Relaxed crystal structures

Sr2Ta2O7 (Cmc21), relaxed in r2SCAN+rVV10:
{"group": "Cmc2_1", "cell": {"a": 3.956, "b": 27.034, "c": 5.679}, "sites": [["Sr", "4a", 0, 0.2885, 0.2871], ["Sr", "4a", 0, 0.4466, 0.75], ["Ta", "4a", 0, 0.8394, 0.7684], ["Ta", "4a", 0, 0.9445, 0.2551], ["O", "4a", 0, 0.789, 0.5448], ["O", "4a", 0, 0.797, 0.0229], ["O", "4a", 0, 0.35, 0.754], ["O", "4a", 0, 0.8951, 0.4875], ["O", "4a", 0, 0.9049, 0.9729], ["O", "4a", 0, 0.4527, 0.248], ["O", "4a", 0, 0.9955, 0.5178]]}

Sr5Ta6O20 (P-1), relaxed in r2SCAN+rVV10:
{"group": "P-1", "cell": {"a": 7.853, "b": 5.654, "c": 19.426, "alpha": 97.05, "beta": 84.2, "gamma": 90}, "sites": [["Sr", "2i", 0.2395, 0.5416, 0.0428], ["Sr", "2i", 0.1953, 0.113, 0.222], ["Sr", "2i", 0.6927, 0.1159, 0.2287], ["Sr", "2i", 0.1391, 0.7448, 0.446], ["Sr", "2i", 0.6399, 0.7035, 0.4439], ["Ta", "2i", 0.9772, 0.0649, 0.0802], ["Ta", "2i", 0.4842, 0.0652, 0.0802], ["Ta", "2i", 0.9422, 0.618, 0.2247], ["Ta", "2i", 0.4455, 0.6186, 0.225], ["Ta", "2i", 0.9076, 0.1847, 0.3734], ["Ta", "2i", 0.4065, 0.1852, 0.3742], ["O", "2i", 0.9761, 0.7756, 0.0069], ["O", "2i", 0.5206, 0.7755, 0.0068], ["O", "2i", 0.23, 0.0025, 0.0805], ["O", "2i", 0.7288, 0.1207, 0.0858], ["O", "2i", 0.0098, 0.3632, 0.1383], ["O", "2i", 0.4213, 0.3624, 0.1387], ["O", "2i", 0.9459, 0.8731, 0.1568], ["O", "2i", 0.4759, 0.8726, 0.1566], ["O", "2i", 0.1942, 0.6614, 0.2233], ["O", "2i", 0.6971, 0.5667, 0.2116], ["O", "2i", 0.8963, 0.8796, 0.2948], ["O", "2i", 0.456, 0.8818, 0.2947], ["O", "2i", 0.9422, 0.3603, 0.2805], ["O", "2i", 0.4175, 0.363, 0.2811], ["O", "2i", 0.1611, 0.1344, 0.3574], ["O", "2i", 0.6597, 0.2241, 0.3614], ["O", "2i", 0.8782, 0.9827, 0.442], ["O", "2i", 0.4017, 0.9841, 0.4418], ["O", "2i", 0.9074, 0.4584, 0.4358], ["O", "2i", 0.3754, 0.4599, 0.4378]]}

Sr3Ta4O13 (P21), relaxed in r2SCAN+rVV10:
{"group": "P2_1", "cell": {"a": 7.814, "b": 5.627, "c": 24.699, "beta": 94.58}, "sites": [["Sr", "2a", 0.7702, 0.465, 0.0919], ["Sr", "2a", 0.2816, 0.5395, 0.1373], ["Sr", "2a", 0.3211, 0.0358, 0.2827], ["Sr", "2a", 0.8233, 0.0354, 0.2898], ["Sr", "2a", 0.3656, 0.5973, 0.4601], ["Sr", "2a", 0.8654, 0.5422, 0.4478], ["Ta", "2a", -0.002, 0.9596, 0.0484], ["Ta", "2a", 0.4921, 0.9513, 0.049], ["Ta", "2a", 0.0431, 0.0434, 0.1736], ["Ta", "2a", 0.5482, 0.0448, 0.1735], ["Ta", "2a", 0.0696, 0.5387, 0.2861], ["Ta", "2a", 0.573, 0.5397, 0.2854], ["Ta", "2a", 0.103, 0.0505, 0.4023], ["Ta", "2a", 0.5992, 0.0493, 0.4011], ["O", "2a", 0.9548, 0.6447, 0.0147], ["O", "2a", 0.5513, 0.6482, 0.0146], ["O", "2a", 0.7604, 0.0321, 0.0473], ["O", "2a", 0.2602, 0.871, 0.0537], ["O", "2a", 0.0521, 0.2225, 0.1025], ["O", "2a", 0.495, 0.2216, 0.1025], ["O", "2a", -0.0017, 0.7771, 0.1201], ["O", "2a", 0.5584, 0.7765, 0.1201], ["O", "2a", 0.2932, 0.9761, 0.1748], ["O", "2a", 0.7934, 0.117, 0.1749], ["O", "2a", 0.0991, 0.3269, 0.2166], ["O", "2a", 0.5081, 0.3265, 0.2167], ["O", "2a", 0.0389, 0.8305, 0.235], ["O", "2a", 0.578, 0.8301, 0.2344], ["O", "2a", 0.3211, 0.5868, 0.2851], ["O", "2a", 0.8184, 0.4896, 0.2746], ["O", "2a", 0.0501, 0.7598, 0.3432], ["O", "2a", 0.6203, 0.7649, 0.3417], ["O", "2a", 0.095, 0.2507, 0.3271], ["O", "2a", 0.5686, 0.2544, 0.3277], ["O", "2a", 0.3474, 0.9873, 0.3889], ["O", "2a", 0.8486, 0.0956, 0.392], ["O", "2a", 0.1001, 0.8403, 0.4606], ["O", "2a", 0.6316, 0.8307, 0.4567], ["O", "2a", 0.1342, 0.3204, 0.4425], ["O", "2a", 0.5916, 0.3087, 0.4469]]}

Sr4Ta4O13(O2) (Cm), relaxed in r2SCAN+rVV10:
{"group": "Cm", "cell": {"a": 27.542, "b": 3.958, "c": 5.664, "beta": 91}, "sites": [["Sr", "2a", 0, 0, 0], ["Sr", "2a", 0.1057, 0, 0.4946], ["Sr", "2a", 0.2599, 0, 0.9862], ["Sr", "2a", 0.837, 0, 0.4646], ["Ta", "2a", 0.3948, 0, 0.9877], ["Ta", "2a", 0.4985, 0, 0.4912], ["Ta", "2a", 0.607, 0, 0.9901], ["Ta", "2a", 0.7107, 0, 0.4933], ["O", "2a", 0.0055, 0, 0.4806], ["O", "2a", 0.0987, 0, 0.9883], ["O", "2a", 0.2004, 0, 0.4947], ["O", "2a", 0.3356, 0, 0.7427], ["O", "2a", 0.3431, 0, 0.1982], ["O", "2a", 0.384, 0, 0.636], ["O", "2a", 0.4483, 0, 0.246], ["O", "2a", 0.4653, 0, 0.7794], ["O", "2a", 0.5479, 0, 0.212], ["O", "2a", 0.5594, 0, 0.7031], ["O", "2a", 0.6467, 0, 0.2698], ["O", "2a", 0.6561, 0, 0.7599], ["O", "2a", 0.7539, 0, 0.2436], ["O", "2a", 0.7591, 0, 0.7232], ["O", "2a", 0.9024, 0, 0.9818]]}

Ta2O5 (C2/c), relaxed in r2SCAN+rVV10:
{"group": "C2/c", "cell": {"a": 12.787, "b": 4.844, "c": 5.512, "beta": 104.33}, "sites": [["Ta", "8f", 0.1397, 0.2457, 0.2629], ["O", "4e", 0, 0.0978, 0.25], ["O", "8f", 0.1089, 0.4427, 0.9689], ["O", "8f", 0.2948, 0.4276, 0.3723]]}

Sr5Ta6O20 (P21), relaxed in r2SCAN+rVV10:
{"group": "P2_1", "cell": {"a": 7.889, "b": 5.646, "c": 19.222, "beta": 95.89}, "sites": [["Sr", "2a", 0.2683, 0.5365, 0.0733], ["Sr", "2a", 0.3056, 0.03, 0.2218], ["Sr", "2a", 0.806, 0.0335, 0.2225], ["Sr", "2a", 0.3621, 0.5628, 0.4468], ["Sr", "2a", 0.8619, 0.5289, 0.4448], ["Ta", "2a", 0.0165, 0.0362, 0.0724], ["Ta", "2a", 0.5198, 0.0363, 0.0724], ["Ta", "2a", 0.053, 0.534, 0.2233], ["Ta", "2a", 0.5588, 0.5345, 0.2231], ["Ta", "2a", 0.0937, 0.0392, 0.3731], ["Ta", "2a", 0.5933, 0.0391, 0.3728], ["O", "2a", 0.9849, 0.7823, 0.0011], ["O", "2a", 0.5158, 0.7841, 0.0007], ["O", "2a", 0.2687, 0.9969, 0.0745], ["O", "2a", 0.7685, 0.0634, 0.0741], ["O", "2a", 0.065, 0.2876, 0.1432], ["O", "2a", 0.5068, 0.2868, 0.1435], ["O", "2a", 0.0308, 0.8001, 0.1489], ["O", "2a", 0.5435, 0.799, 0.1484], ["O", "2a", 0.3036, 0.5675, 0.2146], ["O", "2a", 0.8033, 0.4987, 0.213], ["O", "2a", 0.0524, 0.7803, 0.2899], ["O", "2a", 0.5921, 0.7833, 0.2892], ["O", "2a", 0.0841, 0.2652, 0.2834], ["O", "2a", 0.5575, 0.2678, 0.2838], ["O", "2a", 0.3396, 0.9995, 0.3579], ["O", "2a", 0.8399, 0.0708, 0.3587], ["O", "2a", 0.1, 0.8055, 0.4417], ["O", "2a", 0.6212, 0.8064, 0.4406], ["O", "2a", 0.1213, 0.2849, 0.4362], ["O", "2a", 0.5976, 0.2856, 0.437]]}

Sr5Ta6O20 (P-1), relaxed in r2SCAN:
{"group": "P-1", "cell": {"a": 7.871, "b": 5.677, "c": 19.564, "alpha": 97.35, "beta": 84.24, "gamma": 90}, "sites": [["Sr", "2i", 0.2388, 0.5387, 0.0448], ["Sr", "2i", 0.195, 0.1109, 0.222], ["Sr", "2i", 0.6929, 0.1142, 0.2278], ["Sr", "2i", 0.1386, 0.7424, 0.4474], ["Sr", "2i", 0.6392, 0.7071, 0.4459], ["Ta", "2i", 0.9763, 0.0604, 0.0801], ["Ta", "2i", 0.4837, 0.0605, 0.0801], ["Ta", "2i", 0.9426, 0.6163, 0.2243], ["Ta", "2i", 0.4453, 0.6169, 0.2245], ["Ta", "2i", 0.9077, 0.1846, 0.3725], ["Ta", "2i", 0.4067, 0.1848, 0.3731], ["O", "2i", 0.9785, 0.7757, 0.0057], ["O", "2i", 0.5187, 0.7757, 0.0056], ["O", "2i", 0.23, 0.0023, 0.0804], ["O", "2i", 0.7284, 0.1111, 0.0865], ["O", "2i", 0.0071, 0.3573, 0.1391], ["O", "2i", 0.4235, 0.3569, 0.1394], ["O", "2i", 0.9478, 0.8667, 0.1554], ["O", "2i", 0.4746, 0.8664, 0.1553], ["O", "2i", 0.1945, 0.6569, 0.222], ["O", "2i", 0.697, 0.5687, 0.2122], ["O", "2i", 0.9007, 0.8829, 0.2929], ["O", "2i", 0.4526, 0.8845, 0.2929], ["O", "2i", 0.9413, 0.3634, 0.2808], ["O", "2i", 0.4182, 0.3655, 0.2812], ["O", "2i", 0.1611, 0.1404, 0.357], ["O", "2i", 0.66, 0.2178, 0.3604], ["O", "2i", 0.8799, 0.983, 0.4405], ["O", "2i", 0.4005, 0.9845, 0.4404], ["O", "2i", 0.9052, 0.4574, 0.4354], ["O", "2i", 0.3776, 0.4588, 0.437]]}

Sr5Ta6O20 (P-1), relaxed in r2SCAN+rVV10:
{"group": "P-1", "cell": {"a": 7.902, "b": 5.641, "c": 19.223, "alpha": 89.99, "beta": 95.91, "gamma": 90}, "sites": [["Sr", "2i", 0.0186, 0.253, 0.0742], ["Sr", "2i", 0.0556, 0.7445, 0.2214], ["Sr", "2i", 0.5557, 0.7482, 0.2228], ["Sr", "2i", 0.112, 0.2653, 0.4464], ["Sr", "2i", 0.6119, 0.2337, 0.4459], ["Ta", "2i", 0.7612, 0.7504, 0.0722], ["Ta", "2i", 0.275, 0.7505, 0.0722], ["Ta", "2i", 0.8032, 0.2469, 0.223], ["Ta", "2i", 0.3083, 0.2474, 0.223], ["Ta", "2i", 0.8435, 0.748, 0.3728], ["Ta", "2i", 0.3434, 0.748, 0.3729], ["O", "2i", 0.2494, 0.5005, -0.0001], ["O", "2i", 0.2206, 0.0005, 0.0001], ["O", "2i", 0.0179, 0.7191, 0.0717], ["O", "2i", 0.5199, 0.7795, 0.0793], ["O", "2i", 0.8141, -0.0017, 0.1442], ["O", "2i", 0.2582, -0.0023, 0.1446], ["O", "2i", 0.7843, 0.5107, 0.147], ["O", "2i", 0.289, 0.5102, 0.1467], ["O", "2i", 0.0538, 0.2788, 0.2153], ["O", "2i", 0.5532, 0.217, 0.2128], ["O", "2i", 0.8033, 0.5003, 0.2877], ["O", "2i", 0.3402, 0.5025, 0.2874], ["O", "2i", 0.8333, 0.9841, 0.2849], ["O", "2i", 0.3091, 0.9864, 0.2853], ["O", "2i", 0.0896, 0.7154, 0.3578], ["O", "2i", 0.5898, 0.7815, 0.359], ["O", "2i", 0.8502, 0.5088, 0.4396], ["O", "2i", 0.37, 0.5102, 0.4391], ["O", "2i", 0.8707, -0.0112, 0.438], ["O", "2i", 0.349, -0.01, 0.4389]]}

Sr5Ta6O20 (Cm), relaxed in r2SCAN+rVV10:
{"group": "Cm", "cell": {"a": 38.736, "b": 3.928, "c": 5.688, "beta": 98.51}, "sites": [["Sr", "2a", 0.9253, 0, 0.945], ["Sr", "2a", 0.0449, 0, 0.5238], ["Sr", "2a", 0.1792, 0, 0.1927], ["Sr", "2a", 0.2547, 0, 0.765], ["Sr", "2a", 0.368, 0, 0.4085], ["Ta", "2a", 0.4568, 0, 0.4346], ["Ta", "2a", 0.5237, 0, 0.9743], ["Ta", "2a", 0.6046, 0, 0.1053], ["Ta", "2a", 0.6772, 0, 0.6896], ["Ta", "2a", 0.7557, 0, 0.2688], ["Ta", "2a", 0.8309, 0, 0.8573], ["O", "2a", 0.964, 0, 0.4202], ["O", "2a", 0.0287, 0, 0.9727], ["O", "2a", 0.1103, 0, 0.1363], ["O", "2a", 0.1823, 0, 0.6988], ["O", "2a", 0.2489, 0, 0.2671], ["O", "2a", 0.3221, 0, 0.8313], ["O", "2a", 0.4296, 0, 0.6766], ["O", "2a", 0.4182, 0, 0.1938], ["O", "2a", 0.4862, 0, 0.1355], ["O", "2a", 0.5064, 0, 0.6403], ["O", "2a", 0.5627, 0, 0.2669], ["O", "2a", 0.573, 0, 0.8194], ["O", "2a", 0.6443, 0, 0.4056], ["O", "2a", 0.6459, 0, 0.9263], ["O", "2a", 0.715, 0, 0.985], ["O", "2a", 0.7157, 0, 0.4851], ["O", "2a", 0.7876, 0, 0.5528], ["O", "2a", 0.7849, 0, 0.0321], ["O", "2a", 0.8589, 0, 0.1449], ["O", "2a", 0.8665, 0, 0.6716]]}
